Relaxed point defects in Mg2ZnS3 (Cmc21)

Each is one defect in a periodic cell, named by the atoms that it adds and removes. Nearby atoms may have rearranged, and its site needn't be the most stable one. Unless it was free, the lattice is the bulk crystal's, which may come from another functional.

S in place of one Mg atom (Mg23S37Zn12, charge +4), loosely relaxed in r2SCAN:
72
Lattice="11.8692 0 0 0 0 -12.7724 5.9346 10.2759 -6.3862" pbc="T T T"
S 5.872 7.896 -16.776
S 9.99 8.013 -16.694
S 13.787 8.05 -16.742
Mg 9.904 5.669 -15.964
Mg 13.848 5.719 -16.048
Mg 7.894 8.946 -16.023
Zn 5.949 5.685 -15.947
Zn 11.903 9.124 -15.9
Mg 15.802 9.115 -15.897
S 5.935 5.732 -13.611
S 13.788 5.719 -13.586
S 7.839 9.075 -13.606
S 11.859 9.199 -13.592
S 12.224 2.205 -13.521
S 7.888 2.253 -13.537
S 9.974 5.593 -13.511
S 15.903 9.106 -13.48
S 3.686 2.1 -13.428
Mg 9.903 1.089 -12.763
S 1.982 1.173 -12.8
Zn 5.933 7.945 -12.8
Mg 9.903 7.981 -12.808
Mg 13.832 8.044 -12.778
Mg 7.89 4.57 -12.719
Mg 3.921 4.773 -12.703
Zn 6.322 0.877 -12.629
Zn 11.938 4.834 -12.636
S 1.934 1.176 -10.726
S 5.967 1.029 -10.407
S 11.879 4.549 -10.373
S 5.947 7.907 -10.437
S 9.924 1.155 -10.349
S 4.016 4.644 -10.315
S 7.859 4.579 -10.294
S 9.935 8.05 -10.335
S 13.768 8.012 -10.343
Mg 7.883 9.153 -9.795
Mg 15.835 9.081 -9.656
Zn 11.874 9.164 -9.662
Mg 4.114 2.352 -9.644
Zn 5.972 5.741 -9.594
Mg 9.87 5.745 -9.569
Mg 7.886 2.274 -9.523
Zn 11.507 2.502 -9.485
Mg 13.848 5.734 -9.507
S 11.894 9.198 -7.295
S 4.019 2.222 -7.231
S 11.867 2.362 -7.246
S 5.978 5.799 -7.242
S 15.866 9.105 -7.193
S 7.851 2.249 -7.094
S 9.955 5.719 -7.127
S 13.814 5.651 -7.087
S 7.857 9.511 -7.038
Mg 1.979 1.125 -6.509
Zn 5.933 1.107 -6.406
Mg 9.895 1.147 -6.364
Mg 4.008 4.536 -6.412
Mg 7.924 4.58 -6.367
Zn 11.876 4.568 -6.396
Mg 13.828 7.977 -6.407
Mg 10.087 7.981 -6.309
Zn 5.542 7.772 -6.234
S 1.919 1.172 -4.062
S 5.922 1.078 -4.041
S 11.87 4.503 -4.035
S 9.951 1.173 -3.89
S 4.036 4.588 -3.94
S 7.856 4.614 -3.934
Zn 11.884 2.293 -3.566
Mg 3.942 2.259 -3.404
Mg 7.874 2.292 -3.237

S in place of one Mg atom (Mg23S37Zn12, charge -2), loosely relaxed in r2SCAN:
72
Lattice="11.8692 0 0 0 0 -12.7724 5.9346 10.2759 -6.3862" pbc="T T T"
S 5.903 7.87 -16.82
S 9.927 7.977 -16.705
S 13.77 7.999 -16.71
Mg 7.856 9.137 -16.026
Mg 15.841 9.09 -15.966
Zn 5.866 5.716 -15.925
Mg 9.844 5.656 -15.943
Mg 13.779 5.668 -15.928
Zn 11.836 9.097 -15.945
S 11.985 2.394 -13.652
S 5.102 2.567 -13.72
S 2.925 2.383 -13.602
S 5.854 5.849 -13.586
S 7.823 9.066 -13.554
S 11.807 9.203 -13.599
S 8.16 2.151 -13.461
S 9.851 5.658 -13.502
S 13.673 5.808 -13.499
S 15.858 9.135 -13.509
Mg 7.775 4.497 -12.81
Zn 11.805 4.512 -12.813
Mg 3.824 4.551 -12.841
Zn 5.913 7.998 -12.754
Mg 9.851 7.977 -12.765
Zn 6.269 0.939 -12.673
Mg 10.219 1.082 -12.726
Mg 13.793 8.081 -12.745
S 5.945 1.009 -10.378
S 11.802 4.487 -10.429
S 3.973 4.587 -10.371
S 5.903 7.91 -10.406
S 1.872 1.146 -10.27
S 9.96 1.143 -10.284
S 7.787 4.564 -10.342
S 9.904 8.006 -10.316
S 13.764 8.03 -10.3
Mg 3.896 2.225 -9.676
Mg 7.898 2.237 -9.582
Zn 11.913 2.28 -9.57
Zn 5.872 5.71 -9.589
Mg 9.845 5.671 -9.586
Mg 13.78 5.665 -9.628
Zn 11.819 9.141 -9.573
Mg 15.831 9.126 -9.555
Mg 7.85 9.139 -9.509
S 4.004 2.252 -7.197
S 11.82 2.382 -7.213
S 13.752 5.636 -7.162
S 5.893 5.711 -7.235
S 11.881 9.117 -7.214
S 7.815 2.223 -7.124
S 9.899 5.664 -7.127
S 15.903 9.039 -7.115
S 7.823 9.081 -7.124
Mg 1.934 1.137 -6.512
Zn 5.873 1.115 -6.381
Mg 9.89 1.174 -6.365
Mg 3.931 4.544 -6.388
Mg 7.854 4.549 -6.365
Zn 11.82 4.555 -6.371
Zn 6.01 7.923 -6.43
Mg 13.85 7.948 -6.388
Mg 9.818 8.025 -6.396
S 1.844 1.128 -4.073
S 5.845 1.037 -4.047
S 11.819 4.496 -4.032
S 9.895 1.17 -3.93
S 7.78 4.543 -3.905
S 3.956 4.588 -3.947
Zn 11.857 2.286 -3.165
Mg 3.824 2.25 -3.118
Mg 7.804 2.206 -3.114

S in place of one Mg atom (Mg23S37Zn12, charge -4), loosely relaxed in r2SCAN:
72
Lattice="11.8692 0 0 0 0 -12.7724 5.9346 10.2759 -6.3862" pbc="T T T"
S 5.925 7.805 -16.724
S 10.068 7.799 -16.564
S 13.782 7.967 -16.621
Mg 7.971 9.1 -16.284
Mg 15.876 9.1 -16.04
Mg 13.871 5.632 -15.905
Zn 11.841 9.102 -15.855
Zn 6.016 5.667 -15.837
Mg 10.049 5.435 -15.527
S 10.421 3.425 -13.855
S 7.782 9.15 -13.728
S 3.884 2.172 -13.563
S 15.925 9.007 -13.58
S 6.073 5.665 -13.516
S 13.808 5.679 -13.458
S 11.941 9.288 -13.504
S 7.685 1.985 -13.443
S 9.879 6.331 -13.214
Mg 10.104 1.118 -12.996
Mg 8.283 4.405 -12.869
Zn 5.711 1.035 -12.803
Mg 4.029 4.444 -12.824
Zn 6.043 7.92 -12.757
Zn 11.691 4.914 -12.696
Mg 13.88 8.016 -12.672
Mg 9.793 8.554 -12.502
S 5.915 0.983 -10.403
S 10.011 1.155 -10.448
S 4.07 4.628 -10.358
S 7.925 4.579 -10.39
S 11.905 4.591 -10.382
S 6.081 7.942 -10.394
S 1.948 1.205 -10.294
S 13.941 8.117 -10.231
S 9.891 8.244 -10.089
Mg 7.919 2.233 -9.743
Mg 3.974 2.27 -9.673
Zn 11.931 2.31 -9.679
Zn 6.011 5.742 -9.621
Mg 9.907 5.825 -9.648
Mg 13.905 5.768 -9.588
Zn 11.96 9.166 -9.517
Mg 16.275 9.422 -9.314
Mg 7.778 9.443 -9.107
S 7.885 2.278 -7.272
S 11.827 2.348 -7.319
S 4.122 2.268 -7.22
S 10.02 5.549 -7.183
S 5.97 5.648 -7.241
S 11.863 9.079 -7.156
S 13.817 5.583 -7.126
S 15.819 8.861 -6.948
S 7.984 8.735 -6.754
Mg 1.985 1.184 -6.722
Mg 9.886 1.082 -6.572
Zn 6.04 1.201 -6.351
Mg 4.012 4.531 -6.36
Zn 11.899 4.466 -6.375
Mg 7.969 4.557 -6.348
Zn 5.966 7.824 -6.315
Mg 13.771 7.887 -6.294
Mg 10.026 7.772 -6.233
S 2.125 1.148 -4.317
S 9.835 1.198 -4.206
S 6.018 1.112 -4.007
S 11.964 4.413 -4.044
S 4.078 4.586 -3.906
S 7.946 4.592 -3.878
Zn 11.932 2.128 -3.434
Mg 3.984 2.221 -3.187
Mg 7.984 2.271 -3.067
S 12.042 0.696 -1.704

S in place of one Mg atom (Mg23S37Zn12, charge +3, atomic moments summing to 0.7 μB), loosely relaxed in r2SCAN:
72
Lattice="11.8692 0 0 0 0 -12.7724 5.9346 10.2759 -6.3862" pbc="T T T"
S 5.905 7.916 -16.772
S 9.948 8.048 -16.704
S 13.773 8.047 -16.741
Zn 5.948 5.708 -15.952
Mg 9.901 5.697 -15.992
Mg 13.827 5.72 -16.024
Mg 7.887 9.014 -15.902
Zn 11.876 9.146 -15.937
Mg 15.808 9.123 -15.934
S 12.127 2.249 -13.708
S 3.681 2.135 -13.642
S 5.921 5.709 -13.61
S 13.792 5.7 -13.567
S 11.867 9.196 -13.612
S 7.91 2.256 -13.533
S 9.99 5.587 -13.536
S 7.848 9.024 -13.479
S 15.906 9.092 -13.504
S 1.963 1.211 -12.988
Mg 9.939 1.104 -12.756
Zn 5.904 7.907 -12.766
Mg 9.945 7.95 -12.779
Mg 13.838 8.03 -12.785
Mg 7.903 4.58 -12.734
Mg 3.919 4.656 -12.741
Zn 11.938 4.706 -12.688
Zn 6.308 0.916 -12.631
S 5.959 1.067 -10.403
S 11.875 4.49 -10.408
S 5.922 7.892 -10.415
S 9.966 1.167 -10.346
S 4.017 4.6 -10.332
S 7.858 4.589 -10.304
S 9.958 8.015 -10.319
S 13.774 8.009 -10.344
S 1.909 1.18 -9.974
Mg 7.892 9.156 -9.861
Zn 5.949 5.718 -9.598
Mg 9.898 5.697 -9.564
Mg 13.835 5.702 -9.567
Zn 11.878 9.149 -9.634
Mg 15.828 9.092 -9.632
Mg 4.071 2.324 -9.534
Mg 7.927 2.277 -9.544
Zn 11.784 2.345 -9.535
S 11.873 9.217 -7.271
S 11.841 2.397 -7.214
S 5.978 5.82 -7.239
S 15.846 9.105 -7.17
S 7.829 9.518 -7.221
S 4.058 2.25 -7.112
S 7.861 2.25 -7.108
S 13.8 5.661 -7.133
S 9.93 5.768 -7.121
Mg 1.958 1.138 -6.545
Zn 5.972 1.089 -6.382
Mg 9.903 1.138 -6.378
Mg 3.999 4.59 -6.406
Mg 7.921 4.583 -6.374
Zn 11.852 4.607 -6.407
Mg 13.8 7.973 -6.407
Mg 9.974 8.067 -6.338
Zn 5.591 7.82 -6.241
S 1.901 1.184 -4.102
S 11.862 4.512 -4.054
S 5.948 1.062 -4.027
S 9.95 1.168 -3.914
S 4.027 4.628 -3.95
S 7.851 4.611 -3.937
Mg 3.938 2.27 -3.498
Zn 11.887 2.299 -3.471
Mg 7.893 2.289 -3.23

S in place of one Mg atom (Mg23S37Zn12, charge -1, atomic moments summing to 0.6 μB), loosely relaxed in r2SCAN:
72
Lattice="11.8692 0 0 0 0 -12.7724 5.9346 10.2759 -6.3862" pbc="T T T"
S 5.902 7.866 -16.813
S 9.942 8.003 -16.715
S 13.78 8.029 -16.726
Mg 7.86 9.131 -16.055
Mg 9.862 5.683 -15.963
Mg 13.781 5.7 -15.98
Zn 11.847 9.13 -15.969
Mg 15.85 9.106 -15.972
Zn 5.888 5.711 -15.921
S 4.599 2.39 -13.729
S 11.839 2.437 -13.646
S 5.837 5.77 -13.581
S 7.813 9.082 -13.57
S 11.836 9.195 -13.624
S 7.978 2.191 -13.501
S 9.858 5.697 -13.519
S 13.693 5.744 -13.542
S 15.875 9.1 -13.52
S 2.61 2.196 -12.996
Mg 10.056 1.095 -12.756
Mg 3.794 4.527 -12.758
Mg 7.817 4.548 -12.795
Zn 11.788 4.566 -12.794
Zn 5.927 7.95 -12.774
Mg 9.855 8.017 -12.781
Mg 13.811 8.036 -12.775
Zn 6.161 0.953 -12.718
S 5.926 1.05 -10.411
S 11.821 4.505 -10.429
S 5.939 7.902 -10.423
S 1.89 1.185 -10.255
S 9.955 1.161 -10.312
S 4.001 4.594 -10.318
S 7.826 4.575 -10.344
S 9.93 8.039 -10.33
S 13.792 8.013 -10.327
Mg 3.922 2.252 -9.589
Mg 7.899 2.252 -9.591
Zn 11.888 2.309 -9.582
Zn 5.92 5.717 -9.583
Mg 9.868 5.701 -9.593
Mg 13.796 5.671 -9.602
Zn 11.863 9.131 -9.588
Mg 15.858 9.105 -9.58
Mg 7.87 9.119 -9.485
S 11.857 2.369 -7.22
S 5.908 5.725 -7.235
S 11.88 9.121 -7.236
S 4.016 2.228 -7.125
S 7.85 2.232 -7.138
S 13.766 5.635 -7.15
S 9.925 5.657 -7.141
S 7.828 9.056 -7.107
S 15.891 9.052 -7.138
Mg 1.937 1.125 -6.431
Zn 5.937 1.099 -6.412
Mg 9.918 1.15 -6.4
Zn 11.834 4.544 -6.384
Mg 3.952 4.556 -6.401
Mg 7.874 4.563 -6.385
Zn 5.99 7.933 -6.419
Mg 9.835 8.004 -6.402
Mg 13.851 7.953 -6.401
S 5.983 1.03 -4.07
S 1.904 1.158 -3.968
S 9.968 1.155 -3.958
S 11.828 4.499 -4.044
S 3.968 4.595 -3.951
S 7.806 4.563 -3.925
Mg 3.987 2.23 -3.351
Mg 7.926 2.233 -3.181
Zn 11.872 2.314 -3.172

S in place of one Mg atom (Mg23S37Zn12, charge -3, atomic moments summing to 0.7 μB), loosely relaxed in r2SCAN:
72
Lattice="11.8692 0 0 0 0 -12.7724 5.9346 10.2759 -6.3862" pbc="T T T"
S 5.948 7.848 -16.751
S 10.014 7.868 -16.599
S 13.783 7.988 -16.64
Mg 7.945 9.127 -16.095
Mg 15.875 9.116 -16.038
Zn 6.003 5.696 -15.884
Mg 13.875 5.655 -15.931
Zn 11.844 9.119 -15.895
Mg 10.059 5.468 -15.681
S 10.785 3.236 -14.064
S 15.922 9.049 -13.573
S 7.795 9.141 -13.61
S 3.951 2.188 -13.534
S 5.991 5.717 -13.547
S 13.814 5.692 -13.475
S 11.925 9.252 -13.536
S 7.795 2.092 -13.436
S 9.847 6.081 -13.299
Mg 10.137 1.094 -12.92
Zn 5.807 1.114 -12.779
Mg 3.999 4.454 -12.806
Mg 8.041 4.479 -12.814
Zn 11.774 4.791 -12.728
Zn 5.981 7.937 -12.745
Mg 13.883 8.023 -12.702
Mg 9.843 8.346 -12.602
S 5.945 1.014 -10.39
S 10.014 1.171 -10.416
S 11.883 4.558 -10.407
S 6.017 7.933 -10.393
S 1.946 1.168 -10.328
S 4.064 4.62 -10.347
S 7.904 4.585 -10.345
S 13.912 8.103 -10.256
S 9.906 8.204 -10.184
Mg 7.937 2.238 -9.668
Mg 3.959 2.251 -9.675
Zn 11.958 2.284 -9.655
Zn 5.991 5.731 -9.582
Mg 13.885 5.743 -9.617
Mg 9.907 5.81 -9.62
Zn 11.934 9.176 -9.533
Mg 16.111 9.279 -9.352
Mg 7.77 9.402 -9.318
S 11.839 2.356 -7.301
S 4.109 2.239 -7.214
S 7.906 2.259 -7.2
S 5.942 5.638 -7.22
S 10.002 5.623 -7.164
S 13.821 5.602 -7.167
S 11.86 9.152 -7.176
S 7.886 8.704 -6.996
S 15.779 8.888 -6.966
Mg 1.984 1.198 -6.618
Mg 9.926 1.103 -6.473
Zn 6.019 1.173 -6.355
Mg 3.983 4.507 -6.365
Zn 11.899 4.504 -6.425
Mg 7.962 4.567 -6.352
Zn 5.907 7.822 -6.337
Mg 9.976 7.899 -6.273
Mg 13.732 7.889 -6.311
S 2.064 1.246 -4.214
S 9.944 1.17 -4.075
S 11.982 4.482 -4.118
S 6.019 1.106 -4.008
S 4.081 4.599 -3.915
S 7.939 4.583 -3.88
Mg 4.008 2.246 -3.152
Zn 11.949 2.22 -3.206
Mg 7.999 2.258 -3.093
S 12.246 0.679 -1.411

S in place of one Zn atom (Mg24S37Zn11, charge +4), loosely relaxed in r2SCAN:
72
Lattice="11.8692 0 0 0 0 -12.7724 5.9346 10.2759 -6.3862" pbc="T T T"
S 5.928 7.885 -16.854
S 9.947 8.095 -16.72
S 13.781 8.085 -16.725
Zn 5.934 5.707 -15.959
Mg 9.874 5.736 -16.017
Mg 13.858 5.729 -16.02
Mg 7.848 8.899 -15.875
Mg 15.875 8.898 -15.882
Zn 11.866 9.171 -15.916
S 11.874 2.372 -13.705
S 5.94 5.808 -13.629
S 11.873 9.225 -13.602
S 4.035 2.239 -13.496
S 7.842 2.239 -13.492
S 9.935 5.695 -13.543
S 13.818 5.693 -13.546
S 7.842 9.066 -13.49
S 15.898 9.071 -13.499
Zn 11.878 4.6 -13.323
Mg 1.96 1.156 -13.072
Mg 9.918 1.158 -13.07
Zn 5.941 1.079 -12.785
Mg 4.01 4.579 -12.826
Mg 7.872 4.581 -12.826
Mg 9.942 8.014 -12.763
Mg 13.804 8.011 -12.768
Zn 5.933 7.934 -12.706
S 5.934 1.057 -10.43
S 4.028 4.609 -10.375
S 7.837 4.606 -10.378
S 5.928 7.917 -10.394
S 1.664 1.29 -10.253
S 11.862 4.178 -10.321
S 9.984 7.988 -10.324
S 13.75 7.978 -10.33
S 10.203 1.305 -10.248
Zn 5.934 5.748 -9.585
Mg 7.905 9.09 -9.601
Mg 15.821 9.089 -9.602
Zn 11.871 9.156 -9.564
S 11.872 2.302 -9.546
Mg 4.116 2.381 -9.531
Mg 7.746 2.383 -9.527
Mg 9.746 5.746 -9.506
Mg 13.98 5.737 -9.506
S 11.872 2.338 -7.482
S 5.942 5.771 -7.254
S 11.877 9.199 -7.232
S 4.039 2.271 -7.139
S 7.834 2.268 -7.136
S 9.912 5.688 -7.109
S 13.827 5.679 -7.106
S 7.838 9.092 -7.135
S 15.905 9.097 -7.138
Mg 2.145 1.044 -6.356
Mg 9.728 1.044 -6.35
Zn 5.935 1.105 -6.352
Zn 5.937 7.939 -6.43
Mg 13.84 8.047 -6.399
Mg 9.909 8.053 -6.397
Mg 4.025 4.586 -6.335
Mg 7.856 4.584 -6.334
Zn 11.866 4.883 -6.305
S 5.93 1.049 -4.027
S 1.922 1.169 -3.963
S 9.938 1.169 -3.954
S 11.864 4.496 -4.049
S 4.02 4.595 -3.914
S 7.846 4.595 -3.914
Zn 11.865 2.273 -3.3
Mg 3.996 2.271 -3.193
Mg 7.864 2.272 -3.19

S in place of one Zn atom (Mg24S37Zn11, charge +3, atomic moments summing to 0.7 μB), loosely relaxed in r2SCAN:
72
Lattice="11.8692 0 0 0 0 -12.7724 5.9346 10.2759 -6.3862" pbc="T T T"
S 5.924 7.911 -16.839
S 9.947 8.067 -16.716
S 13.781 8.056 -16.721
Zn 5.934 5.729 -15.963
Mg 9.877 5.718 -16
Mg 13.851 5.713 -15.997
Mg 7.861 9.002 -15.927
Mg 15.857 9.014 -15.935
Zn 11.869 9.153 -15.939
S 11.874 2.334 -13.673
S 5.938 5.809 -13.628
S 11.872 9.22 -13.612
S 4.033 2.247 -13.523
S 7.838 2.245 -13.517
S 9.944 5.683 -13.521
S 13.799 5.677 -13.518
S 7.842 9.093 -13.515
S 15.901 9.098 -13.521
Zn 11.869 4.546 -13.194
Mg 1.977 1.15 -12.952
Mg 9.899 1.15 -12.955
Zn 5.936 1.093 -12.803
Mg 4.01 4.577 -12.817
Mg 7.867 4.578 -12.816
Mg 9.926 8.023 -12.778
Mg 13.819 8.021 -12.786
Zn 5.934 7.956 -12.739
S 5.928 1.041 -10.447
S 4.038 4.603 -10.365
S 7.828 4.597 -10.367
S 5.927 7.924 -10.412
S 1.865 1.232 -10.332
S 9.981 1.228 -10.349
S 11.868 4.201 -10.322
S 9.976 7.992 -10.332
S 13.757 7.985 -10.342
Mg 7.78 2.335 -9.552
Zn 5.935 5.756 -9.582
Mg 7.901 9.102 -9.6
Mg 15.824 9.104 -9.602
Zn 11.87 9.154 -9.572
Mg 4.086 2.343 -9.548
S 11.876 2.311 -9.547
Mg 9.748 5.742 -9.512
Mg 13.983 5.74 -9.513
S 11.883 2.411 -7.262
S 5.94 5.784 -7.248
S 11.875 9.2 -7.238
S 4.037 2.271 -7.139
S 7.842 2.263 -7.139
S 9.936 5.679 -7.114
S 13.818 5.676 -7.114
S 7.848 9.091 -7.138
S 15.891 9.094 -7.143
Mg 2.085 1.093 -6.368
Zn 5.938 1.109 -6.37
Mg 9.802 1.096 -6.368
Mg 4.017 4.589 -6.35
Mg 7.866 4.585 -6.358
Zn 5.933 7.956 -6.414
Mg 9.916 8.033 -6.395
Mg 13.831 8.03 -6.396
Zn 11.878 4.728 -6.347
S 5.932 1.048 -4.038
S 1.919 1.174 -3.957
S 9.943 1.175 -3.954
S 11.864 4.492 -4.042
S 4.023 4.604 -3.92
S 7.841 4.6 -3.929
Zn 11.865 2.282 -3.264
Mg 3.992 2.272 -3.211
Mg 7.87 2.272 -3.206

Mg in place of one S atom (Mg25S35Zn12, charge +2), relaxed in r2SCAN:
72
Lattice="11.8692 0 0 0 0 -12.7724 5.9346 10.2759 -6.3862" pbc="T T T"
S 5.927 7.93 -16.782
S 9.935 8.048 -16.681
S 13.782 8.024 -16.699
Mg 9.875 5.713 -15.963
Mg 13.854 5.703 -15.959
Mg 15.843 9.101 -15.954
Zn 5.938 5.74 -15.944
Mg 7.869 9.11 -15.929
Zn 11.867 9.146 -15.936
S 5.942 5.822 -13.603
S 11.868 9.211 -13.597
S 4.044 2.272 -13.475
S 7.803 2.266 -13.513
S 11.857 2.327 -13.47
S 9.934 5.695 -13.501
S 13.821 5.704 -13.498
S 7.834 9.166 -13.479
S 15.923 9.18 -13.503
Zn 11.88 4.689 -12.865
Mg 9.735 1.033 -12.833
Mg 2.084 1.073 -12.81
Mg 7.871 4.593 -12.759
Mg 13.851 8.061 -12.769
Zn 5.932 1.086 -12.742
Mg 4.013 4.606 -12.748
Zn 5.936 7.988 -12.743
Mg 9.902 8.039 -12.745
Zn 11.794 2.286 -11.155
S 5.928 1.054 -10.399
S 5.931 7.925 -10.401
S 9.957 1.21 -10.307
S 11.871 4.47 -10.33
S 4.028 4.619 -10.306
S 7.847 4.608 -10.317
S 9.955 8.021 -10.294
S 13.777 8.036 -10.322
S 1.829 1.265 -10.224
Mg 4.023 2.309 -9.571
Mg 7.849 2.303 -9.566
Zn 5.943 5.749 -9.554
Mg 13.886 5.744 -9.559
Mg 15.838 9.092 -9.567
Mg 9.858 5.714 -9.526
Mg 7.893 9.071 -9.526
Zn 11.866 9.161 -9.546
Mg 12.12 2.647 -8.495
S 5.938 5.775 -7.214
S 11.866 9.186 -7.203
S 3.998 2.246 -7.121
S 7.868 2.247 -7.116
S 10.007 5.576 -7.084
S 13.74 5.559 -7.115
S 7.865 9.041 -7.074
S 15.856 9.014 -7.12
Zn 5.939 1.106 -6.365
Mg 3.991 4.578 -6.366
Mg 7.887 4.579 -6.368
Mg 9.942 7.936 -6.357
Mg 13.787 7.921 -6.375
Mg 9.904 1.198 -6.311
Zn 11.871 4.315 -6.299
Zn 5.925 7.939 -6.347
Mg 2.036 1.146 -6.215
S 5.918 1.061 -4.022
S 11.864 4.474 -3.965
S 9.951 1.182 -3.874
S 4.027 4.609 -3.92
S 7.841 4.604 -3.926
S 1.923 1.169 -3.804
Mg 7.853 2.286 -3.189
Zn 11.861 2.294 -3.25
Mg 4.012 2.3 -3.149

Mg in place of one S atom (Mg25S35Zn12, charge +4), relaxed in r2SCAN:
72
Lattice="11.8692 0 0 0 0 -12.7724 5.9346 10.2759 -6.3862" pbc="T T T"
S 5.918 7.921 -16.766
S 9.964 7.935 -16.744
S 13.814 8.018 -16.702
Mg 7.906 9.07 -16.036
Zn 11.87 9.055 -15.984
Zn 5.937 5.749 -15.914
Mg 9.867 5.689 -15.854
Mg 13.885 5.707 -15.894
Mg 15.854 9.108 -15.923
S 11.967 9.242 -13.65
S 4.074 2.252 -13.57
S 5.959 5.79 -13.574
S 7.842 9.105 -13.583
S 13.802 5.601 -13.451
S 15.915 9.069 -13.483
S 7.802 2.243 -13.373
S 11.876 2.327 -13.443
S 9.944 5.694 -13.402
Mg 2.102 1.064 -12.892
Mg 9.953 8.076 -12.895
Zn 5.871 1.022 -12.811
Mg 9.836 1.096 -12.817
Mg 4.033 4.55 -12.751
Zn 11.862 4.592 -12.783
Mg 13.856 7.916 -12.784
Mg 7.875 4.589 -12.726
Zn 5.975 7.942 -12.723
Zn 11.948 2.231 -10.778
S 5.708 0.926 -10.479
S 9.967 8.331 -10.455
S 1.961 1.122 -10.425
S 5.981 7.889 -10.394
S 11.782 4.486 -10.284
S 4.056 4.605 -10.298
S 13.825 8.021 -10.339
S 9.912 1.28 -10.234
S 7.964 4.567 -10.223
Mg 7.584 2.14 -9.858
Mg 9.903 6.07 -9.885
Mg 3.911 2.299 -9.591
Mg 13.872 5.703 -9.579
Zn 11.97 9.23 -9.618
Zn 5.935 5.742 -9.496
Mg 15.89 9.044 -9.5
Mg 7.858 9.16 -9.542
Mg 9.858 3.44 -8.789
S 8.023 2.335 -7.313
S 9.997 5.517 -7.283
S 11.899 9.141 -7.286
S 5.965 5.77 -7.184
S 4.066 2.294 -7.144
S 13.82 5.65 -7.12
S 7.875 9.007 -7.13
S 15.934 9.066 -7.072
Zn 5.941 1.13 -6.446
Mg 9.938 7.991 -6.416
Mg 13.874 8.014 -6.372
Mg 4.021 4.608 -6.31
Mg 7.868 4.607 -6.279
Zn 5.961 7.932 -6.313
Mg 2.41 0.889 -6.163
Zn 11.917 5.086 -6.091
Mg 9.315 0.777 -6.015
S 6.058 1.131 -4.114
S 1.922 1.236 -3.862
S 11.861 4.517 -3.917
S 4.038 4.623 -3.899
S 7.86 4.596 -3.872
S 9.948 1.167 -3.764
Mg 4.069 2.305 -3.214
Zn 11.871 2.312 -3.151
Mg 7.893 2.321 -3.036

Mg in place of one S atom (Mg25S35Zn12, charge -2), relaxed in r2SCAN:
72
Lattice="11.8692 0 0 0 0 -12.7724 5.9346 10.2759 -6.3862" pbc="T T T"
S 5.887 7.925 -16.81
S 9.989 7.993 -16.766
S 13.83 8.027 -16.747
Mg 13.77 5.674 -16.051
Mg 7.909 9.113 -16.113
Zn 5.879 5.742 -16.002
Mg 9.871 5.661 -16.037
Zn 11.899 9.128 -16.008
Mg 15.848 9.211 -15.947
S 11.883 9.177 -13.665
S 7.821 2.305 -13.559
S 13.75 5.737 -13.601
S 9.839 5.786 -13.586
S 5.922 5.867 -13.65
S 7.802 9.3 -13.641
S 4.054 2.296 -13.479
S 15.901 9.227 -13.498
S 11.75 2.474 -13.445
Mg 1.911 1.126 -13.006
Mg 3.943 4.663 -12.868
Mg 9.815 8.145 -12.864
Zn 5.967 1.101 -12.832
Mg 7.839 4.622 -12.778
Zn 11.781 4.717 -12.8
Zn 5.942 8.089 -12.835
Mg 13.873 8.058 -12.816
Mg 9.843 1.187 -12.705
S 6.083 1.008 -10.516
S 1.975 1.149 -10.472
S 11.773 4.644 -10.505
S 5.879 7.905 -10.451
S 3.95 4.668 -10.443
S 9.865 8.077 -10.398
S 13.745 8.054 -10.374
S 10.011 1.25 -10.289
S 7.77 4.589 -10.328
Mg 4.082 2.272 -9.978
Zn 11.814 9.179 -9.66
Mg 9.818 5.746 -9.621
Mg 13.757 5.711 -9.62
Mg 15.794 9.099 -9.554
Mg 7.952 2.261 -9.505
Zn 5.844 5.714 -9.538
Mg 7.808 9.039 -9.519
Zn 11.883 2.554 -9.242
Mg 1.882 1.57 -7.605
S 4.299 2.21 -7.567
S 11.834 9.204 -7.302
S 9.896 5.591 -7.197
S 5.726 5.661 -7.206
S 13.691 5.751 -7.21
S 8.016 2.197 -7.067
S 7.814 8.952 -7.076
S 15.882 9.13 -7.109
Mg 11.902 4.001 -6.834
Zn 6.033 1.117 -6.506
Mg 7.797 4.554 -6.471
Mg 3.549 4.215 -6.395
Zn 5.851 7.831 -6.383
Mg 9.926 7.902 -6.442
Mg 13.816 8.019 -6.43
Mg 10.359 1.348 -6.258
Zn 13.035 2.3 -5.297
S 5.81 1.086 -4.123
S 11.822 4.433 -4.038
S 3.98 4.58 -3.96
S 7.785 4.612 -3.996
S 9.785 1.137 -3.793
S 1.767 1.151 -3.297
Mg 3.892 2.279 -3.178
Mg 7.755 2.282 -3.244
Zn 11.568 2.347 -2.958
